Relaxed structures from a DFT study of S substituting for Al at the coincidence interface of RuAl(110) with Si-terminated 3C-SiC(111)

They can include metastable forms and reference structures, such as a clean host or a free molecule. Learned potentials proposed many of the starting structures, and made any amorphous part.

A slab (Al77C80Ru78SSi80, net moment 21 μB), relaxed in r2SCAN with the first 66 atoms held:
316
Lattice="-8.9482 8.4365 0 -5.9655 -12.6547 0 0 0 33.66" pbc="T T F"
Si -3.815 -3.89 14.043
Si -0.074 -0.059 14.044
Si -10.504 2.497 14.022
Si -5.266 -9.76 14.102
Si -7.515 -7.658 14.121
Si -4.512 -6.818 14.068
Si -9.772 -5.571 14.098
Si -6.78 -4.674 14.054
Si -11.979 -3.455 14.092
Si -9.026 -2.583 14.074
Si -6.049 -1.75 14.074
Si -3.044 -0.958 14.117
Si -11.249 -0.465 14.066
Si -8.294 0.38 14.081
Si -5.274 1.254 14.079
Si -2.323 2.077 14.072
Si -7.533 3.328 14.097
Si -4.564 4.195 14.066
Si -9.776 5.386 14.07
Si -6.815 6.277 14.053
C -4.012 -8.504 14.644
C -8.513 -4.281 14.636
C -10.742 -2.168 14.622
C -6.299 4.602 14.642
C -7.003 -9.369 14.675
C -9.242 -7.257 14.709
C -3.278 -5.556 14.661
C -11.516 -5.171 14.701
C -5.529 -3.414 14.696
C -2.553 -2.675 14.686
C -7.768 -1.312 14.749
C -4.812 -0.457 14.726
C -10.011 0.809 14.672
C -7.011 1.589 14.706
C -4.04 2.533 14.726
C -9.258 3.713 14.658
C -8.579 6.693 14.696
C -6.235 -6.356 14.803
C -13.73 -3.068 14.751
C -1.851 0.372 14.762
Ru -6.372 -0.106 16.366
Ru -6.388 -4.475 16.504
Ru -9.369 -4.341 16.546
Ru -3.488 -0.151 16.487
Ru -0.463 -0.214 16.475
Ru -9.481 -8.559 16.567
Ru -6.478 -8.618 16.611
Ru -12.351 -4.352 16.628
Ru -3.326 -4.41 16.563
Ru -9.439 -0.077 16.608
Al -11.008 1.851 16.601
Al -7.975 -6.51 16.725
Al -10.937 -6.439 16.668
Al -4.968 -2.362 16.663
Al -13.923 -2.303 16.742
Al -2.024 -2.256 16.685
Al -10.909 -2.214 16.676
Al -7.884 -2.237 16.699
Ru -12.575 -0.149 16.739
Al -7.847 1.945 16.654
Al -4.851 2.02 16.721
Ru -6.439 4.141 16.685
Al -7.944 6.161 16.658
Al -7.885 -10.7 16.758
Al -4.991 -6.472 16.762
Ru -9.382 3.953 16.754
Si -5.339 -9.698 6.505
Si -7.563 -7.614 6.516
Si -4.584 -6.766 6.507
Si -9.772 -5.515 6.517
Si -6.808 -4.664 6.516
Si -3.834 -3.817 6.506
Si -9.021 -2.558 6.513
Si -6.063 -1.708 6.511
Si -3.092 -0.867 6.513
Si -11.297 -0.417 6.504
Si -0.132 -0.043 6.511
Si -8.303 0.399 6.507
Si -5.321 1.244 6.514
Si -2.345 2.087 6.516
Si -10.546 2.509 6.502
Si -7.563 3.347 6.508
Si -4.578 4.192 6.516
Si -9.808 5.454 6.508
Si -6.838 6.282 6.512
Si -12.039 -3.395 6.847
C -7.061 -9.309 7.135
C -4.078 -8.465 7.125
C -9.296 -7.202 7.139
C -6.314 -6.358 7.133
C -3.33 -5.513 7.117
C -11.532 -5.1 7.099
C -8.546 -4.248 7.138
C -5.564 -3.402 7.128
C -13.78 -2.98 7.09
C -2.586 -2.559 7.127
C -10.779 -2.133 7.092
C -7.798 -1.292 7.132
C -4.819 -0.448 7.133
C -1.842 0.394 7.137
C -10.039 0.814 7.122
C -7.056 1.657 7.125
C -4.073 2.503 7.138
C -9.296 3.764 7.121
C -6.312 4.609 7.13
C -8.556 6.716 7.133
Si -7.054 -9.308 9.035
Si -4.073 -8.467 9.031
Si -9.286 -7.206 9.04
Si -6.306 -6.364 9.034
Si -3.326 -5.519 9.017
Si -8.535 -4.254 9.042
Si -5.557 -3.409 9.027
Si -2.584 -2.568 9.027
Si -7.787 -1.298 9.031
Si -4.814 -0.454 9.033
Si -1.84 0.385 9.037
Si -10.036 0.813 9.023
Si -7.051 1.653 9.026
Si -4.067 2.498 9.039
Si -9.293 3.756 9.022
Si -6.313 4.6 9.03
Si -8.556 6.705 9.037
Si -11.527 -5.102 9.063
Si -13.775 -2.983 9.058
Si -10.773 -2.138 9.061
C -6.554 -11.006 9.648
C -11.027 -6.79 9.648
C -5.057 -5.104 9.64
C -13.269 -4.681 9.646
C -2.077 -4.261 9.637
C -12.514 -1.73 9.645
C -9.525 -0.883 9.638
C -11.771 1.224 9.636
C -8.784 2.065 9.641
C -5.802 2.912 9.648
C -8.044 5.014 9.648
C -8.781 -8.896 9.663
C -5.802 -8.059 9.658
C -8.041 -5.947 9.661
C -10.275 -3.838 9.659
C -7.288 -2.992 9.653
C -4.313 -2.146 9.653
C -1.337 -1.307 9.658
C -6.544 -0.036 9.657
C -3.565 0.803 9.663
Si -5.049 -5.112 11.534
Si -2.075 -4.268 11.533
Si -9.524 -0.886 11.546
Si -11.764 1.212 11.536
Si -8.777 2.057 11.541
Si -5.798 2.916 11.547
Si -6.544 -11.003 11.555
Si -8.778 -8.89 11.567
Si -5.79 -8.066 11.566
Si -11.028 -6.793 11.555
Si -8.032 -5.955 11.563
Si -13.264 -4.684 11.552
Si -10.27 -3.843 11.574
Si -7.284 -2.996 11.551
Si -4.31 -2.155 11.552
Si -12.502 -1.735 11.56
Si -1.335 -1.32 11.558
Si -6.543 -0.034 11.559
Si -3.561 0.801 11.564
Si -8.044 5.002 11.55
C -3.81 -3.849 12.146
C -11.251 -0.473 12.144
C -10.515 2.471 12.134
C -5.283 -9.769 12.176
C -7.514 -7.635 12.196
C -4.548 -6.798 12.164
C -9.773 -5.544 12.182
C -6.777 -4.695 12.16
C -12.014 -3.436 12.172
C -9.008 -2.576 12.165
C -6.039 -1.73 12.176
C -3.068 -0.897 12.2
C -0.092 -0.046 12.161
C -8.276 0.367 12.166
C -5.286 1.23 12.178
C -2.311 2.06 12.175
C -7.527 3.307 12.17
C -4.55 4.178 12.154
C -9.775 5.424 12.16
C -6.808 6.278 12.154
Ru -6.447 -10.723 18.744
Al -7.958 -8.584 18.705
Ru -12.399 -6.478 18.74
Ru -3.459 -6.506 18.742
Ru -9.441 -6.446 18.728
Al -13.894 -4.378 18.742
Al -7.914 -4.36 18.678
Al -4.936 -4.379 18.678
Ru -9.409 -2.262 18.696
Ru -6.422 -2.257 18.67
Ru -12.41 -2.238 18.727
Ru -3.474 -2.238 18.698
Al -10.872 -0.157 18.743
Al -4.962 -0.154 18.697
Al -1.945 -0.173 18.729
Al -7.914 -0.147 18.704
Ru -3.438 1.927 18.742
Ru -9.438 1.998 18.669
Ru -6.419 1.953 18.695
Al -4.901 4.068 18.748
Ru -9.423 6.148 18.677
Al -5.021 -8.596 18.823
Ru -6.463 -6.478 18.766
Al -10.94 -4.347 18.761
Al -10.989 4.078 18.79
Al -7.885 4.072 18.831
Ru -9.412 -8.59 20.841
Ru -9.416 -4.36 20.834
Ru -6.439 -4.362 20.812
Ru -3.487 -4.37 20.839
Al -10.907 -2.256 20.83
Al -7.923 -2.254 20.814
Al -4.957 -2.254 20.826
Al -1.97 -2.266 20.824
Ru -3.46 -0.16 20.835
Ru -0.471 -0.167 20.835
Ru -9.412 -0.141 20.824
Ru -6.439 -0.148 20.814
Al -10.907 1.961 20.838
Al -7.94 1.964 20.813
Al -4.944 1.952 20.845
Ru -9.433 4.066 20.846
Al -7.934 6.165 20.831
Al -7.926 -10.716 20.858
Ru -6.473 -8.596 20.866
Al -10.912 -6.475 20.852
Al -7.947 -6.47 20.852
Al -4.955 -6.487 20.861
Ru -12.411 -4.374 20.853
Al -13.9 -2.262 20.851
Ru -12.4 -0.148 20.852
Ru -6.416 4.06 20.859
Al -4.948 -8.589 22.938
Al -10.906 -4.372 22.945
Al -7.927 -4.368 22.94
Al -4.966 -4.371 22.946
Ru -9.418 -2.26 22.945
Ru -6.445 -2.257 22.946
Al -10.904 -0.152 22.939
Al -7.929 -0.15 22.936
Al -1.968 -0.156 22.945
Al -4.954 -0.15 22.938
Ru -6.452 1.964 22.95
Al -10.927 4.064 22.932
Al -7.926 4.065 22.943
Ru -6.441 -10.704 22.972
Al -7.946 -8.591 22.97
Ru -12.419 -6.487 22.958
Ru -9.415 -6.485 22.963
Ru -6.45 -6.479 22.969
Ru -3.456 -6.479 22.963
Al -13.903 -4.374 22.954
Ru -12.403 -2.264 22.957
Ru -3.462 -2.262 22.95
Ru -9.417 1.958 22.958
Ru -3.449 1.961 22.96
Al -4.94 4.067 22.964
Ru -9.424 6.172 22.957
Ru -6.437 -8.592 25.025
Al -10.914 -6.412 24.997
Ru -12.404 -4.364 25.05
Ru -6.448 -4.369 25.048
Ru -3.46 -4.369 25.032
Ru -12.404 -0.152 25.034
Ru -9.418 -0.153 25.04
Ru -3.461 -0.159 25.049
Ru -0.478 -0.153 25.048
Al -4.954 1.889 24.992
Ru -9.427 4.069 25.014
Al -7.94 -10.694 25.083
Ru -9.477 -8.59 25.125
Al -7.94 -6.488 25.083
Al -4.954 -6.478 25.066
Ru -9.413 -4.366 25.053
Al -13.894 -2.263 25.069
Al -10.906 -2.259 25.055
Al -7.932 -2.261 25.051
Al -4.957 -2.265 25.052
Al -1.971 -2.26 25.06
Ru -6.449 -0.158 25.05
Al -10.911 1.956 25.062
Al -7.923 1.965 25.073
Ru -6.392 4.069 25.116
Al -7.928 6.173 25.078
S -4.954 4.063 27.021
Al -7.774 -8.606 27.143
Al -4.932 -8.603 27.122
Ru -12.353 -6.608 27.141
Ru -9.476 -6.618 27.147
Ru -3.455 -6.481 27.147
Al -13.854 -4.424 27.136
Al -10.9 -4.426 27.125
Al -7.957 -4.417 27.14
Al -4.941 -4.365 27.12
Al -10.919 -0.161 27.119
Al -7.909 -0.11 27.133
Al -4.965 -0.097 27.124
Al -2.012 -0.097 27.137
Ru -6.393 2.091 27.14
Ru -3.516 2.084 27.143
Al -10.931 4.08 27.114
Al -8.092 4.084 27.133
Ru -6.41 -10.734 27.16
Ru -6.428 -6.47 27.162
Ru -12.384 -2.284 27.154
Ru -9.412 -2.264 27.151
Ru -6.45 -2.261 27.15
Ru -3.48 -2.238 27.152
Ru -9.436 1.948 27.152
Ru -9.456 6.214 27.154

A slab (Al77C80Ru78SSi80, net moment 23.5 μB), relaxed in r2SCAN with the first 66 atoms held:
316
Lattice="-8.9482 8.4365 0 -5.9655 -12.6547 0 0 0 33.66" pbc="T T F"
Si -3.815 -3.89 14.043
Si -0.074 -0.059 14.044
Si -10.504 2.497 14.022
Si -5.266 -9.76 14.102
Si -7.515 -7.658 14.121
Si -4.512 -6.818 14.068
Si -9.772 -5.571 14.098
Si -6.78 -4.674 14.054
Si -11.979 -3.455 14.092
Si -9.026 -2.583 14.074
Si -6.049 -1.75 14.074
Si -3.044 -0.958 14.117
Si -11.249 -0.465 14.066
Si -8.294 0.38 14.081
Si -5.274 1.254 14.079
Si -2.323 2.077 14.072
Si -7.533 3.328 14.097
Si -4.564 4.195 14.066
Si -9.776 5.386 14.07
Si -6.815 6.277 14.053
C -4.012 -8.504 14.644
C -8.513 -4.281 14.636
C -10.742 -2.168 14.622
C -6.299 4.602 14.642
C -7.003 -9.369 14.675
C -9.242 -7.257 14.709
C -3.278 -5.556 14.661
C -11.516 -5.171 14.701
C -5.529 -3.414 14.696
C -2.553 -2.675 14.686
C -7.768 -1.312 14.749
C -4.812 -0.457 14.726
C -10.011 0.809 14.672
C -7.011 1.589 14.706
C -4.04 2.533 14.726
C -9.258 3.713 14.658
C -8.579 6.693 14.696
C -6.235 -6.356 14.803
C -13.73 -3.068 14.751
C -1.851 0.372 14.762
Ru -6.372 -0.106 16.366
Ru -6.388 -4.475 16.504
Ru -9.369 -4.341 16.546
Ru -3.488 -0.151 16.487
Ru -0.463 -0.214 16.475
Ru -9.481 -8.559 16.567
Ru -6.478 -8.618 16.611
Ru -12.351 -4.352 16.628
Ru -3.326 -4.41 16.563
Ru -9.439 -0.077 16.608
Al -11.008 1.851 16.601
Al -7.975 -6.51 16.725
Al -10.937 -6.439 16.668
Al -4.968 -2.362 16.663
Al -13.923 -2.303 16.742
Al -2.024 -2.256 16.685
Al -10.909 -2.214 16.676
Al -7.884 -2.237 16.699
Ru -12.575 -0.149 16.739
Al -7.847 1.945 16.654
Al -4.851 2.02 16.721
Ru -6.439 4.141 16.685
Al -7.944 6.161 16.658
Al -7.885 -10.7 16.758
Al -4.991 -6.472 16.762
Ru -9.382 3.953 16.754
S -5.126 2.764 4.736
Si -5.332 -9.702 6.511
Si -7.553 -7.633 6.486
Si -4.585 -6.767 6.5
Si -9.785 -5.529 6.479
Si -6.81 -4.662 6.501
Si -3.835 -3.812 6.495
Si -9.023 -2.563 6.502
Si -6.071 -1.691 6.474
Si -3.075 -0.853 6.485
Si -11.291 -0.417 6.502
Si -0.122 -0.046 6.517
Si -8.293 0.406 6.507
Si -5.291 1.4 6.534
Si -10.55 2.513 6.5
Si -7.581 3.352 6.509
Si -4.626 4.034 6.53
Si -9.811 5.455 6.506
Si -6.83 6.266 6.516
Si -2.344 2.087 6.589
Si -12.034 -3.401 6.846
C -9.335 -7.265 7.024
C -4.826 -0.377 7.02
C -4.073 -8.463 7.123
C -6.321 -6.36 7.118
C -3.336 -5.509 7.111
C -11.531 -5.108 7.093
C -8.553 -4.264 7.119
C -5.567 -3.385 7.108
C -13.773 -2.983 7.095
C -2.593 -2.548 7.118
C -10.777 -2.135 7.088
C -7.798 -1.292 7.121
C -10.033 0.818 7.118
C -7.049 1.669 7.132
C -9.31 3.768 7.13
C -6.312 4.591 7.141
C -8.55 6.708 7.131
C -7.047 -9.306 7.152
C -1.829 0.386 7.153
C -4.021 2.488 7.328
Si -4.069 -8.465 9.03
Si -9.299 -7.23 8.999
Si -6.309 -6.366 9.021
Si -3.329 -5.516 9.012
Si -8.54 -4.259 9.026
Si -5.561 -3.403 9.01
Si -2.585 -2.563 9.017
Si -7.788 -1.299 9.022
Si -4.816 -0.428 8.995
Si -10.034 0.815 9.02
Si -7.052 1.658 9.032
Si -9.299 3.758 9.025
Si -6.315 4.593 9.038
Si -8.553 6.701 9.037
Si -7.046 -9.305 9.05
Si -11.526 -5.106 9.057
Si -13.771 -2.985 9.06
Si -10.772 -2.139 9.057
Si -1.835 0.379 9.051
Si -4.045 2.492 9.146
C -11.025 -6.796 9.636
C -8.053 -5.961 9.627
C -5.063 -5.1 9.628
C -13.267 -4.684 9.644
C -2.084 -4.257 9.636
C -7.293 -2.996 9.64
C -4.32 -2.129 9.62
C -12.511 -1.73 9.644
C -9.523 -0.882 9.633
C -6.543 -0.036 9.644
C -11.77 1.227 9.633
C -8.785 2.067 9.643
C -6.55 -11.007 9.654
C -8.765 -8.884 9.695
C -5.796 -8.053 9.66
C -10.275 -3.84 9.652
C -1.334 -1.313 9.66
C -3.557 0.783 9.695
C -5.805 2.911 9.678
C -8.045 5.011 9.651
Si -8.037 -5.96 11.549
Si -5.052 -5.11 11.526
Si -2.078 -4.266 11.532
Si -7.286 -2.997 11.543
Si -4.314 -2.149 11.538
Si -9.523 -0.886 11.543
Si -11.763 1.214 11.534
Si -8.778 2.058 11.543
Si -6.542 -11.004 11.56
Si -8.77 -8.88 11.584
Si -5.787 -8.062 11.567
Si -11.025 -6.795 11.55
Si -13.262 -4.686 11.551
Si -10.27 -3.843 11.57
Si -12.5 -1.734 11.56
Si -1.333 -1.324 11.561
Si -6.541 -0.035 11.553
Si -3.559 0.788 11.582
Si -5.804 2.916 11.564
Si -8.045 5 11.553
C -6.781 -4.698 12.149
C -3.815 -3.845 12.137
C -11.25 -0.472 12.142
C -10.516 2.473 12.133
C -5.281 -9.768 12.176
C -7.508 -7.629 12.202
C -4.546 -6.794 12.162
C -9.773 -5.545 12.176
C -12.013 -3.437 12.17
C -9.008 -2.576 12.162
C -6.041 -1.731 12.169
C -3.066 -0.906 12.206
C -0.091 -0.047 12.161
C -8.274 0.366 12.162
C -5.287 1.227 12.182
C -2.31 2.059 12.178
C -7.532 3.307 12.177
C -4.549 4.178 12.159
C -9.775 5.422 12.161
C -6.806 6.276 12.151
Ru -6.446 -10.723 18.742
Al -7.959 -8.584 18.709
Ru -12.398 -6.48 18.736
Ru -3.459 -6.506 18.74
Ru -9.44 -6.446 18.725
Al -13.894 -4.379 18.743
Al -7.914 -4.359 18.679
Al -4.935 -4.378 18.678
Ru -9.409 -2.261 18.697
Ru -6.423 -2.258 18.672
Ru -12.41 -2.237 18.727
Ru -3.475 -2.239 18.698
Al -10.874 -0.158 18.744
Al -4.963 -0.153 18.699
Al -1.945 -0.173 18.729
Al -7.913 -0.148 18.704
Ru -3.438 1.928 18.739
Ru -9.439 2 18.666
Ru -6.42 1.954 18.691
Ru -9.424 6.146 18.676
Al -5.023 -8.596 18.829
Ru -6.461 -6.478 18.765
Al -10.94 -4.347 18.762
Al -10.987 4.078 18.796
Al -7.884 4.071 18.836
Al -4.9 4.068 18.756
Al -7.924 -10.717 20.847
Al -10.912 -6.478 20.845
Al -7.944 -6.468 20.844
Ru -9.415 -4.361 20.835
Ru -6.436 -4.36 20.812
Ru -3.486 -4.37 20.845
Al -13.897 -2.262 20.848
Al -10.908 -2.257 20.832
Al -7.924 -2.254 20.821
Al -4.956 -2.251 20.827
Al -1.974 -2.266 20.822
Ru -3.459 -0.159 20.835
Ru -0.471 -0.167 20.835
Ru -9.415 -0.142 20.824
Ru -6.441 -0.147 20.814
Al -10.911 1.962 20.833
Al -7.943 1.963 20.805
Al -4.945 1.954 20.837
Al -7.936 6.164 20.821
Ru -9.407 -8.59 20.853
Ru -6.477 -8.595 20.879
Al -4.952 -6.487 20.857
Ru -12.412 -4.375 20.853
Ru -12.402 -0.148 20.857
Ru -9.431 4.066 20.859
Ru -6.418 4.06 20.87
Ru -12.427 -6.493 22.941
Ru -9.408 -6.489 22.947
Al -10.91 -4.374 22.938
Al -7.922 -4.367 22.939
Al -10.907 -0.152 22.944
Al -7.935 -0.151 22.936
Al -1.965 -0.157 22.946
Al -4.952 -0.148 22.93
Ru -9.426 1.961 22.947
Ru -6.46 1.968 22.933
Ru -3.442 1.967 22.943
Ru -9.428 6.169 22.944
Ru -6.439 -10.7 22.959
Al -7.956 -8.589 23.015
Al -4.954 -8.591 22.959
Ru -6.442 -6.482 22.957
Ru -3.456 -6.479 22.966
Al -13.906 -4.373 22.955
Al -4.963 -4.371 22.951
Ru -12.402 -2.264 22.959
Ru -9.423 -2.262 22.95
Ru -6.44 -2.255 22.951
Ru -3.464 -2.262 22.953
Al -10.921 4.067 22.953
Al -7.918 4.064 22.985
Al -4.941 4.067 22.985
Al -10.92 -6.431 24.922
Al -4.952 1.909 24.917
Al -7.905 -6.47 25.049
Ru -12.407 -4.371 25.045
Ru -9.42 -4.373 25.044
Ru -3.457 -4.372 25.038
Al -7.932 -2.261 25.047
Ru -9.425 -0.16 25.045
Ru -6.444 -0.151 25.04
Ru -3.46 -0.152 25.044
Ru -12.408 -0.149 25.041
Al -7.959 1.946 25.037
Al -7.96 6.183 25.046
Al -7.908 -10.705 25.052
Ru -6.452 -8.59 25.065
Al -4.957 -6.477 25.075
Ru -6.442 -4.362 25.052
Al -13.899 -2.26 25.064
Al -10.917 -2.259 25.069
Al -4.947 -2.265 25.067
Al -1.968 -2.264 25.054
Ru -0.479 -0.153 25.058
Al -10.908 1.956 25.072
Ru -9.412 4.066 25.054
Ru -6.397 4.065 25.243
Ru -9.475 -8.586 25.252
Ru -12.275 -6.591 27.04
Ru -9.557 -6.606 27.038
Ru -6.316 2.077 27.032
Ru -3.594 2.068 27.041
Al -4.944 -8.58 27.128
Al -13.847 -4.43 27.13
Al -7.983 -4.425 27.125
Al -4.939 -4.363 27.135
Al -10.904 -4.317 27.104
Al -10.922 -0.162 27.133
Al -4.963 -0.206 27.102
Al -7.884 -0.102 27.117
Al -2.02 -0.091 27.131
Al -10.919 4.058 27.12
Ru -6.417 -10.727 27.165
Al -7.816 -8.607 27.23
Ru -6.447 -6.467 27.171
Ru -3.456 -6.48 27.162
Ru -12.427 -2.264 27.163
Ru -6.474 -2.285 27.153
Ru -3.438 -2.258 27.161
Ru -9.39 -2.24 27.153
Ru -9.416 1.946 27.161
Al -8.051 4.088 27.22
Ru -9.452 6.207 27.157
